Relaxed structures from a DFT study of these cases:
- Ti vacancy in Al3Ti (I4/mmm)
- interstitial Al in Al3Ti (I4/mmm)
- interstitial Ti in Al3Ti (I4/mmm)
- Al on Ti's site in Al3Ti (I4/mmm)
- Al vacancy in Al3Ti (I4/mmm)
- Ti on Al's site in Al3Ti (I4/mmm)

They can include metastable forms and reference structures, such as a clean host or a free molecule. Learned potentials proposed many of the starting structures, and made any amorphous part.

A periodic cell (Al192Ti65), relaxed in r2SCAN:
257
Lattice="0 0 17.1116 0 15.3065 8.5558 -15.3065 0 8.5558" pbc="T T T"
Al -1.913 0.009 2.141
Al -3.834 0.015 4.286
Ti -1.913 1.918 4.278
Al -1.913 7.408 6.277
Al -9.563 0.01 6.416
Al -5.746 0.008 6.416
Al -1.913 0.01 6.421
Al -7.659 1.914 6.416
Al -3.83 1.917 6.416
Al -5.756 3.814 6.415
Al -1.913 3.825 6.413
Al -3.874 5.698 6.407
Al -1.913 9.541 7.437
Ti -3.742 11.404 8.541
Ti -0.085 11.404 8.541
Ti -11.477 0.006 8.55
Ti -7.657 0.005 8.551
Ti -3.83 0.003 8.557
Al -13.384 1.923 8.554
Al -9.565 1.919 8.552
Al -5.745 1.913 8.553
Al -1.913 1.914 8.552
Ti -7.652 3.831 8.552
Ti -3.833 3.817 8.555
Al -1.913 5.713 8.557
Al -5.727 5.751 8.553
Ti -3.751 7.713 8.563
Ti -0.075 7.713 8.563
Al -1.913 9.562 9.749
Al -13.376 0.019 10.689
Al -9.567 0.011 10.686
Al -5.753 0.01 10.687
Al -1.913 0.011 10.685
Al -15.302 1.916 10.693
Al -11.473 1.921 10.689
Al -7.664 1.917 10.687
Al -3.833 1.918 10.692
Al -13.387 3.826 10.69
Al -9.57 3.825 10.688
Al -5.758 3.813 10.691
Al -1.913 3.824 10.699
Al -11.473 5.739 10.687
Al -7.669 5.726 10.69
Al -3.874 5.699 10.706
Al -5.78 7.604 10.701
Al -9.561 7.653 10.688
Al -7.647 9.568 10.689
Al -5.773 11.527 10.692
Al -3.863 13.441 10.694
Al -1.913 7.407 10.844
Al -4.069 9.555 10.839
Al -1.913 11.72 10.841
Al -15.299 0.015 12.842
Al -11.474 0.009 12.834
Al -7.668 0.015 12.823
Al -3.858 0.025 12.819
Ti -13.385 1.915 12.831
Ti -9.57 1.919 12.83
Ti -5.756 1.923 12.831
Ti -1.913 1.904 12.836
Al -15.295 3.819 12.822
Al -11.475 3.826 12.827
Al -7.664 3.825 12.835
Al -3.836 3.815 12.844
Ti -13.377 5.729 12.823
Ti -9.567 5.736 12.829
Ti -5.759 5.723 12.841
Al -11.468 7.647 12.819
Al -7.663 7.646 12.84
Ti -9.563 9.567 12.827
Ti -1.913 9.563 12.788
Al -7.662 11.492 12.837
Ti -5.755 13.413 12.835
Ti -1.913 5.71 12.865
Al -3.851 7.629 12.889
Ti -5.768 9.57 12.858
Al -3.848 11.505 12.88
Ti -1.913 13.426 12.864
Al -15.115 9.6 14.812
Al -13.352 11.522 14.944
Al -13.387 0.008 14.972
Al -9.57 0.01 14.972
Al -5.763 0.023 14.971
Al -15.303 1.917 14.972
Al -11.474 1.914 14.972
Al -7.666 1.925 14.972
Al -3.83 1.911 14.972
Al -13.377 3.814 14.971
Al -9.57 3.828 14.972
Al -5.747 3.824 14.974
Al -1.913 3.817 14.977
Al -15.259 5.698 14.963
Al -11.472 5.733 14.97
Al -7.659 5.737 14.973
Al -3.833 5.73 14.983
Al -13.372 7.624 14.959
Al -5.749 7.649 14.982
Al -9.569 7.652 14.97
Al -1.913 7.652 14.977
Al -11.475 9.566 14.962
Al -7.662 9.568 14.973
Al -3.829 9.569 14.974
Al -9.569 11.484 14.966
Al -5.751 11.489 14.977
Al -1.913 11.485 14.972
Al -11.462 13.413 14.969
Al -7.661 13.402 14.971
Al -3.833 13.405 14.979
Ti -15.303 0.003 17.112
Ti -11.476 0.005 17.107
Ti -7.656 0.006 17.106
Ti -3.839 0.026 17.117
Al -13.388 1.913 17.108
Al -9.568 1.919 17.107
Al -5.749 1.923 17.11
Al -1.913 1.917 17.114
Ti -15.3 3.817 17.111
Ti -11.481 3.831 17.108
Ti -7.658 3.83 17.108
Ti -3.829 3.823 17.11
Al -9.568 5.741 17.107
Al -5.742 5.74 17.109
Al -1.913 5.738 17.111
Al -13.406 5.751 17.109
Ti -11.478 7.65 17.104
Ti -7.657 7.653 17.108
Ti -3.825 7.657 17.112
Ti -0.001 7.657 17.112
Al -13.385 9.561 17.088
Al -9.571 9.567 17.106
Al -5.746 9.57 17.106
Al -1.913 9.572 17.107
Ti -11.479 11.487 17.102
Ti -7.662 11.484 17.103
Ti -3.83 11.483 17.099
Al -13.398 13.396 17.105
Al -9.567 13.4 17.106
Al -5.748 13.396 17.105
Al -1.913 13.397 17.105
Al -13.38 0.01 19.243
Al -9.566 0.011 19.241
Al -5.757 0.019 19.245
Al -15.3 1.918 19.248
Al -11.469 1.917 19.243
Al -7.66 1.921 19.245
Al -3.831 1.916 19.249
Al -13.375 3.813 19.247
Al -9.563 3.825 19.244
Al -5.746 3.826 19.246
Al -1.913 3.822 19.244
Al -11.465 5.726 19.246
Al -7.66 5.739 19.243
Al -3.833 5.734 19.239
Al -5.749 7.65 19.237
Al -9.572 7.653 19.243
Al -1.913 7.653 19.247
Al -11.486 9.568 19.245
Al -7.665 9.566 19.237
Al -3.835 9.578 19.242
Al -13.36 11.527 19.248
Al -9.573 11.483 19.241
Al -5.76 11.486 19.231
Al -1.913 11.486 19.222
Al -15.27 13.441 19.25
Al -11.466 13.412 19.243
Al -7.664 13.402 19.238
Al -3.844 13.398 19.234
Al -15.259 5.699 19.262
Al -13.353 7.604 19.257
Al -15.065 9.555 19.394
Al -3.853 7.633 21.346
Al -3.849 11.511 21.329
Al -15.275 0.025 21.375
Al -11.465 0.015 21.379
Al -7.659 0.009 21.39
Ti -13.377 1.923 21.387
Ti -9.564 1.919 21.386
Ti -5.748 1.915 21.386
Al -15.297 3.815 21.4
Al -11.469 3.825 21.391
Al -7.658 3.826 21.382
Al -3.838 3.819 21.378
Ti -13.374 5.723 21.397
Ti -9.566 5.736 21.385
Ti -5.756 5.729 21.379
Ti -1.913 5.711 21.358
Al -15.282 7.629 21.445
Al -11.47 7.646 21.396
Al -7.666 7.647 21.375
Ti -13.365 9.57 21.414
Ti -9.57 9.567 21.382
Ti -5.779 9.566 21.351
Ti -1.913 9.576 21.43
Al -15.285 11.505 21.436
Al -11.471 11.492 21.393
Al -7.671 11.489 21.366
Ti -13.378 13.413 21.391
Ti -9.567 13.404 21.383
Ti -5.778 13.419 21.366
Ti -1.913 13.442 21.35
Al -4.018 9.6 23.368
Ti -1.913 11.706 23.367
Al -13.37 0.023 23.527
Al -15.303 1.911 23.528
Al -11.467 1.925 23.528
Al -13.386 3.824 23.529
Al -9.563 3.828 23.528
Al -15.3 5.73 23.539
Al -11.474 5.737 23.529
Al -7.661 5.733 23.526
Al -13.384 7.649 23.537
Al -5.761 7.624 23.515
Al -9.564 7.652 23.526
Al -15.304 9.569 23.53
Al -11.471 9.568 23.529
Al -7.658 9.566 23.517
Al -13.382 11.489 23.533
Al -9.564 11.484 23.522
Al -5.781 11.522 23.5
Al -15.3 13.405 23.535
Al -11.473 13.402 23.526
Al -7.671 13.413 23.525
Al -3.9 13.454 23.513
Al -1.913 15.283 23.527
Al -5.748 9.561 25.644
Al -1.913 13.407 25.648
Ti -15.294 0.026 25.673
Ti -15.304 3.823 25.666
Ti -11.475 3.83 25.664
Al -13.391 5.74 25.665
Al -9.565 5.741 25.662
Ti -11.476 7.653 25.663
Ti -7.655 7.65 25.66
Al -13.387 9.57 25.662
Al -9.562 9.567 25.662
Ti -15.303 11.483 25.655
Ti -11.471 11.484 25.659
Ti -7.654 11.487 25.657
Al -13.386 13.396 25.661
Al -9.566 13.4 25.661
Al -5.735 13.396 25.661
Al -15.3 5.734 27.795
Al -13.384 7.65 27.793
Al -15.298 9.578 27.798
Al -11.468 9.566 27.792
Al -13.374 11.486 27.787
Al -9.56 11.483 27.796
Al -15.289 13.398 27.79
Al -11.469 13.402 27.794
Al -7.667 13.412 27.799
Al -15.28 7.632 29.902
Ti -13.355 9.566 29.907
Al -15.284 11.511 29.885
Al -11.462 11.489 29.922
Ti -13.355 13.419 29.922
Ti -9.566 13.404 29.939
Al -15.233 13.454 32.069

A periodic cell (Al193Ti64), relaxed in r2SCAN:
257
Lattice="0 0 17.1116 0 15.3065 8.5558 -15.3065 0 8.5558" pbc="T T T"
Al -1.913 0.232 2.282
Al -3.85 0.023 4.331
Ti -1.913 1.94 4.306
Ti -1.913 5.74 4.276
Al -9.569 0.002 6.417
Al -5.75 0.006 6.427
Al -1.913 0.003 6.422
Al -7.659 1.919 6.419
Al -3.833 1.923 6.427
Al -5.746 3.832 6.419
Al -1.913 3.835 6.421
Al -3.829 5.742 6.417
Al -1.913 7.654 6.412
Ti -11.474 0.005 8.554
Ti -7.658 0.002 8.554
Ti -3.827 0 8.554
Ti 0 0 8.554
Al -13.406 1.901 8.554
Al -9.566 1.917 8.554
Al -5.743 1.917 8.554
Al -1.913 1.918 8.554
Ti -11.481 3.826 8.554
Ti -7.656 3.829 8.554
Ti -3.829 3.831 8.554
Al -9.567 5.74 8.554
Al -5.744 5.739 8.554
Al -1.913 5.742 8.554
Ti -3.832 7.647 8.554
Ti -7.652 7.654 8.554
Al -5.727 9.579 8.554
Al -1.913 9.551 8.554
Ti -3.753 11.553 8.554
Ti -0.074 11.553 8.554
Ti -0.074 15.233 8.554
Al -1.913 13.393 9.712
Al -13.356 0.045 10.704
Al -9.569 0.002 10.692
Al -5.75 0.006 10.681
Al -1.913 0.003 10.687
Al -11.466 1.928 10.692
Al -7.659 1.919 10.69
Al -3.833 1.923 10.681
Al -15.261 1.95 10.704
Al -13.378 3.841 10.692
Al -9.565 3.833 10.69
Al -5.746 3.832 10.69
Al -1.913 3.835 10.687
Al -11.474 5.742 10.69
Al -7.659 5.738 10.69
Al -3.829 5.742 10.692
Al -9.569 7.647 10.69
Al -5.755 7.639 10.692
Al -1.913 7.654 10.697
Al -3.872 9.53 10.704
Al -7.667 9.552 10.692
Al -5.777 11.435 10.704
Al -1.913 11.248 10.838
Al -4.058 13.393 10.838
Al -11.47 0.009 12.843
Al -7.663 0.009 12.822
Al -3.85 0.023 12.777
Ti -13.376 1.93 12.842
Ti -9.567 1.921 12.832
Ti -5.757 1.93 12.823
Ti -1.913 1.94 12.802
Al -15.298 3.837 12.843
Al -11.473 3.833 12.837
Al -7.66 3.833 12.827
Al -3.835 3.837 12.822
Ti -13.386 5.74 12.832
Ti -9.567 5.74 12.832
Ti -5.747 5.74 12.832
Ti -1.913 5.74 12.832
Al -15.298 7.643 12.822
Al -11.473 7.647 12.827
Al -7.66 7.647 12.837
Al -3.835 7.643 12.843
Ti -13.376 9.549 12.823
Ti -5.757 9.549 12.842
Ti -9.567 9.559 12.832
Al -11.47 11.471 12.822
Al -7.663 11.471 12.843
Ti -9.567 13.393 12.832
Ti -1.913 13.393 12.789
Al -15.283 0.023 12.887
Ti -1.913 9.54 12.862
Al -3.85 11.457 12.887
Ti -5.767 13.393 12.862
Al -1.913 0.232 14.826
Al -13.383 0.006 14.983
Al -9.564 0.002 14.972
Al -5.777 0.045 14.961
Al -15.3 1.923 14.983
Al -11.474 1.919 14.975
Al -7.667 1.928 14.972
Al -3.872 1.95 14.961
Al -13.387 3.832 14.975
Al -9.569 3.833 14.974
Al -5.755 3.841 14.972
Al -1.913 3.826 14.968
Al -15.304 5.742 14.972
Al -11.474 5.738 14.974
Al -7.659 5.742 14.974
Al -3.829 5.737 14.972
Al -13.378 7.639 14.972
Al -9.565 7.647 14.974
Al -5.746 7.648 14.975
Al -1.913 7.645 14.977
Al -15.261 9.53 14.961
Al -11.466 9.552 14.972
Al -7.659 9.561 14.975
Al -3.833 9.557 14.983
Al -13.356 11.435 14.961
Al -9.569 11.478 14.972
Al -5.75 11.474 14.983
Al -1.913 11.477 14.978
Al -11.481 13.393 14.968
Al -7.661 13.393 14.977
Al -3.83 13.393 14.978
Ti -11.475 0.002 17.11
Ti -7.659 0.005 17.11
Al -13.39 1.917 17.11
Al -9.567 1.917 17.11
Al -5.727 1.901 17.11
Al -1.913 1.929 17.11
Ti -15.304 3.831 17.11
Ti -11.477 3.829 17.11
Ti -7.652 3.826 17.11
Ti -3.832 3.833 17.11
Al -13.389 5.739 17.11
Al -9.567 5.74 17.11
Al -5.744 5.741 17.11
Al -1.913 5.738 17.11
Ti -15.301 7.647 17.11
Ti -3.829 7.649 17.11
Ti -11.481 7.654 17.11
Ti -7.656 7.651 17.11
Al -13.406 9.579 17.11
Al -9.566 9.563 17.11
Al -5.743 9.563 17.11
Al -1.913 9.562 17.11
Ti -11.474 11.475 17.11
Ti -7.658 11.477 17.11
Ti -3.827 11.48 17.11
Ti 0 11.48 17.11
Al -13.377 13.393 17.11
Al -9.569 13.393 17.11
Al -5.744 13.393 17.11
Al -1.913 13.393 17.11
Al -13.383 0.006 19.237
Al -9.564 0.002 19.248
Al -15.3 1.923 19.237
Al -11.474 1.919 19.245
Al -7.667 1.928 19.248
Al -13.387 3.832 19.245
Al -9.569 3.833 19.246
Al -5.755 3.841 19.248
Al -15.304 5.742 19.248
Al -11.474 5.738 19.246
Al -7.659 5.742 19.246
Al -3.829 5.737 19.248
Al -13.378 7.639 19.248
Al -9.565 7.647 19.246
Al -5.746 7.648 19.245
Al -1.913 7.645 19.243
Al -11.466 9.552 19.248
Al -7.659 9.561 19.245
Al -3.833 9.557 19.237
Al -9.569 11.478 19.248
Al -5.75 11.474 19.237
Al -1.913 11.477 19.242
Al -7.661 13.393 19.243
Al -3.83 13.393 19.242
Al -5.777 0.045 19.259
Al -3.872 1.95 19.259
Al -1.913 3.826 19.252
Al -15.261 9.53 19.259
Al -13.356 11.435 19.259
Al -11.481 13.393 19.252
Al -15.075 13.393 19.394
Al -15.283 0.023 21.333
Al -3.85 11.457 21.333
Al -11.47 0.009 21.377
Al -7.663 0.009 21.398
Ti -13.376 1.93 21.378
Ti -9.567 1.921 21.388
Ti -5.757 1.93 21.397
Al -15.298 3.837 21.377
Al -11.473 3.833 21.383
Al -7.66 3.833 21.393
Al -3.835 3.837 21.398
Ti -13.386 5.74 21.388
Ti -9.567 5.74 21.388
Ti -5.747 5.74 21.388
Al -15.298 7.643 21.398
Al -11.473 7.647 21.393
Al -7.66 7.647 21.383
Al -3.835 7.643 21.377
Ti -13.376 9.549 21.397
Ti -5.757 9.549 21.378
Ti -1.913 9.539 21.358
Ti -9.567 9.559 21.388
Al -15.283 11.457 21.443
Al -11.47 11.471 21.398
Al -7.663 11.471 21.377
Ti -13.366 13.393 21.418
Ti -9.567 13.393 21.388
Ti -5.767 13.393 21.358
Ti -1.913 13.393 21.43
Al -1.913 11.248 23.382
Al -4.058 13.393 23.382
Al -13.356 0.045 23.516
Al -11.466 1.928 23.528
Al -15.261 1.95 23.516
Al -13.378 3.841 23.528
Al -9.565 3.833 23.53
Al -15.304 5.737 23.528
Al -11.474 5.742 23.53
Al -7.659 5.738 23.53
Al -13.387 7.648 23.531
Al -9.569 7.647 23.53
Al -5.755 7.639 23.528
Al -3.872 9.53 23.516
Al -15.3 9.557 23.539
Al -11.474 9.561 23.531
Al -7.667 9.552 23.528
Al -5.777 11.435 23.516
Al -13.383 11.474 23.539
Al -9.564 11.478 23.528
Al -15.304 13.393 23.533
Al -11.472 13.393 23.533
Al -7.652 13.393 23.523
Al -1.913 13.393 24.507
Ti -15.301 3.833 25.666
Al -13.389 5.741 25.666
Ti -15.304 7.649 25.666
Ti -11.477 7.651 25.666
Al -13.39 9.563 25.666
Al -9.567 9.563 25.666
Ti -11.475 11.477 25.666
Ti -7.659 11.475 25.666
Al -13.389 13.393 25.666
Al -9.565 13.393 25.666
Al -5.756 13.393 25.666
Ti -3.753 15.233 25.666
Al -15.304 5.737 27.803
Al -13.387 7.648 27.801
Al -15.3 9.557 27.793
Al -11.474 9.561 27.801
Al -13.383 11.474 27.793
Al -9.564 11.478 27.803
Al -15.304 13.393 27.798
Al -11.472 13.393 27.799
Al -7.652 13.393 27.808
Al -15.283 11.457 29.888
Ti -13.366 13.393 29.914
Al -15.075 13.393 31.938

A periodic cell (Al192Ti63), relaxed in r2SCAN:
255
Lattice="0 0 17.1116 0 15.3065 8.5558 -15.3065 0 8.5558" pbc="T T T"
Al -1.961 0 2.163
Al 0 1.961 2.163
Al 0 0 4.247
Al -7.653 0 4.278
Al -3.834 0 4.274
Ti -1.909 1.909 4.265
Al -3.825 3.825 4.278
Al 0 3.834 4.274
Al 0 7.653 4.278
Al -9.57 0 6.416
Al -5.741 0 6.417
Al -1.912 0 6.412
Al -7.655 1.913 6.418
Al -3.826 1.91 6.414
Al 0 1.912 6.412
Al -5.739 3.827 6.416
Al -1.91 3.826 6.414
Al -3.827 5.739 6.416
Al 0 5.741 6.417
Al -1.913 7.655 6.418
Al 0 9.57 6.416
Ti -11.481 0 8.556
Ti -7.652 0 8.556
Ti -3.827 0 8.556
Ti 0 0 8.556
Al -13.497 1.809 8.556
Al -9.573 1.912 8.556
Al -5.739 1.913 8.556
Al -1.911 1.911 8.556
Ti -11.499 3.807 8.556
Ti -7.655 3.825 8.556
Ti -3.823 3.823 8.556
Ti 0 3.827 8.556
Al -9.571 5.735 8.556
Al -5.739 5.739 8.556
Al -1.913 5.739 8.556
Ti -7.653 7.653 8.556
Ti -3.825 7.655 8.556
Ti 0 7.652 8.556
Al -5.735 9.571 8.556
Al -1.912 9.573 8.556
Ti -3.807 11.499 8.556
Ti 0 11.481 8.556
Al -1.809 13.497 8.556
Al -13.346 0 10.719
Al -9.57 0 10.696
Al -5.741 0 10.695
Al -1.912 0 10.7
Al -11.478 1.922 10.687
Al -7.655 1.913 10.694
Al -3.826 1.91 10.697
Al 0 1.912 10.7
Al -13.384 3.829 10.687
Al -9.564 3.827 10.693
Al -5.739 3.827 10.695
Al -1.91 3.826 10.697
Al -11.479 5.742 10.693
Al -7.654 5.74 10.693
Al -3.827 5.739 10.695
Al 0 5.741 10.695
Al -9.567 7.653 10.693
Al -5.74 7.654 10.693
Al -1.913 7.655 10.694
Al -7.653 9.567 10.693
Al -3.827 9.564 10.693
Al 0 9.57 10.696
Al -5.742 11.479 10.693
Al -1.922 11.478 10.687
Al 0 13.346 10.719
Al -3.829 13.384 10.687
Al -11.472 0 12.83
Al -7.653 0 12.834
Al -3.834 0 12.838
Ti -13.397 1.909 12.82
Ti -9.561 1.916 12.836
Ti -5.745 1.916 12.832
Ti -1.909 1.909 12.847
Al -11.481 3.825 12.834
Al -7.653 3.829 12.834
Al -3.825 3.825 12.834
Al 0 3.834 12.838
Ti -13.391 5.745 12.836
Ti -9.566 5.74 12.834
Ti -5.74 5.74 12.833
Ti -1.916 5.745 12.832
Al -11.477 7.653 12.834
Al -7.653 7.653 12.834
Al -3.829 7.653 12.834
Al 0 7.653 12.834
Ti -13.391 9.561 12.832
Ti -9.566 9.566 12.833
Ti -5.74 9.566 12.834
Ti -1.916 9.561 12.836
Al -11.481 11.481 12.834
Al -7.653 11.477 12.834
Al -3.825 11.481 12.834
Al 0 11.472 12.83
Ti -9.561 13.391 12.832
Ti -5.745 13.391 12.836
Ti -1.909 13.397 12.82
Al 0 0 12.865
Al -1.961 0 14.949
Al 0 1.961 14.949
Al -13.395 0 14.968
Al -9.565 0 14.973
Al -5.736 0 14.972
Al -11.48 1.91 14.97
Al -7.652 1.913 14.974
Al -3.829 1.922 14.98
Al -13.397 3.826 14.97
Al -9.567 3.827 14.972
Al -5.742 3.827 14.974
Al -1.922 3.829 14.98
Al -11.48 5.739 14.972
Al -7.653 5.74 14.974
Al -3.827 5.742 14.974
Al 0 5.736 14.972
Al -13.393 7.655 14.974
Al -9.567 7.654 14.974
Al -5.74 7.653 14.974
Al -1.913 7.652 14.974
Al -11.479 9.564 14.974
Al -7.654 9.567 14.974
Al -3.827 9.567 14.972
Al 0 9.565 14.973
Al -13.384 11.478 14.98
Al -9.564 11.479 14.974
Al -5.739 11.48 14.972
Al -1.91 11.48 14.97
Al -11.478 13.384 14.98
Al -7.655 13.393 14.974
Al -3.826 13.397 14.97
Al 0 13.395 14.968
Ti -11.48 0 17.112
Ti -7.654 0 17.112
Ti -3.826 0 17.112
Al -1.809 1.809 17.112
Al -13.395 1.911 17.112
Al -9.567 1.913 17.112
Al -5.734 1.912 17.112
Ti -11.483 3.823 17.112
Ti -7.652 3.825 17.112
Ti -3.807 3.807 17.112
Ti 0 3.826 17.112
Al -13.393 5.739 17.112
Al -9.568 5.739 17.112
Al -5.735 5.735 17.112
Al -1.912 5.734 17.112
Ti -11.482 7.655 17.112
Ti -7.653 7.653 17.112
Ti -3.825 7.652 17.112
Ti 0 7.654 17.112
Al -13.395 9.573 17.112
Al -9.571 9.571 17.112
Al -5.739 9.568 17.112
Al -1.913 9.567 17.112
Ti -11.499 11.499 17.112
Ti -7.655 11.482 17.112
Ti -3.823 11.483 17.112
Ti 0 11.48 17.112
Al -9.573 13.395 17.112
Al -5.739 13.393 17.112
Al -1.911 13.395 17.112
Al -13.497 13.497 17.112
Al -7.652 1.913 19.25
Al -3.829 1.922 19.243
Al -5.742 3.827 19.249
Al -1.922 3.829 19.243
Al -7.653 5.74 19.249
Al -3.827 5.742 19.249
Al -13.393 7.655 19.25
Al -9.567 7.654 19.249
Al -5.74 7.653 19.249
Al -1.913 7.652 19.25
Al -11.479 9.564 19.249
Al -7.654 9.567 19.249
Al -13.384 11.478 19.243
Al -9.564 11.479 19.249
Al -11.478 13.384 19.243
Al -7.655 13.393 19.25
Al -13.395 0 19.256
Al -9.565 0 19.25
Al -5.736 0 19.251
Al -11.48 1.91 19.253
Al -13.397 3.826 19.253
Al -9.567 3.827 19.251
Al -11.48 5.739 19.251
Al 0 5.736 19.251
Al -3.827 9.567 19.251
Al 0 9.565 19.25
Al -5.739 11.48 19.251
Al -1.91 11.48 19.253
Al -3.826 13.397 19.253
Al 0 13.395 19.256
Al -11.472 0 21.393
Ti -13.397 1.909 21.403
Ti -9.561 1.916 21.387
Ti -5.745 1.916 21.392
Al -11.481 3.825 21.39
Al -7.653 3.829 21.39
Ti -13.391 5.745 21.387
Ti -9.566 5.74 21.389
Ti -5.74 5.74 21.39
Ti -1.916 5.745 21.392
Al -11.477 7.653 21.39
Al -7.653 7.653 21.39
Al -3.829 7.653 21.39
Ti -13.391 9.561 21.392
Ti -9.566 9.566 21.39
Ti -5.74 9.566 21.389
Ti -1.916 9.561 21.387
Al -11.481 11.481 21.39
Al -7.653 11.477 21.39
Al -3.825 11.481 21.39
Al 0 11.472 21.393
Ti -13.397 13.397 21.376
Ti -9.561 13.391 21.392
Ti -5.745 13.391 21.387
Ti -1.909 13.397 21.403
Al -13.346 0 23.504
Al -11.478 1.922 23.536
Al -13.384 3.829 23.536
Al -9.564 3.827 23.53
Al -11.479 5.742 23.53
Al -7.654 5.74 23.53
Al -13.393 7.652 23.53
Al -9.567 7.653 23.53
Al -5.74 7.654 23.53
Al -11.48 9.567 23.528
Al -7.653 9.567 23.53
Al -3.827 9.564 23.53
Al -13.397 11.48 23.526
Al -9.567 11.48 23.528
Al -5.742 11.479 23.53
Al -1.922 11.478 23.536
Al 0 13.346 23.504
Al -11.48 13.397 23.526
Al -7.652 13.393 23.53
Al -3.829 13.384 23.536
Al -13.395 5.734 25.667
Ti -11.482 7.652 25.667
Al -13.393 9.567 25.667
Al -9.568 9.568 25.667
Ti -11.483 11.483 25.667
Ti -7.652 11.482 25.667
Al -13.395 13.395 25.667
Al -9.567 13.393 25.667
Al -5.734 13.395 25.667
Al -13.393 7.652 27.805
Al -11.48 9.567 27.807
Al -13.397 11.48 27.809
Al -9.567 11.48 27.807
Al -11.48 13.397 27.809
Al -7.652 13.393 27.805
Ti -13.397 13.397 29.959
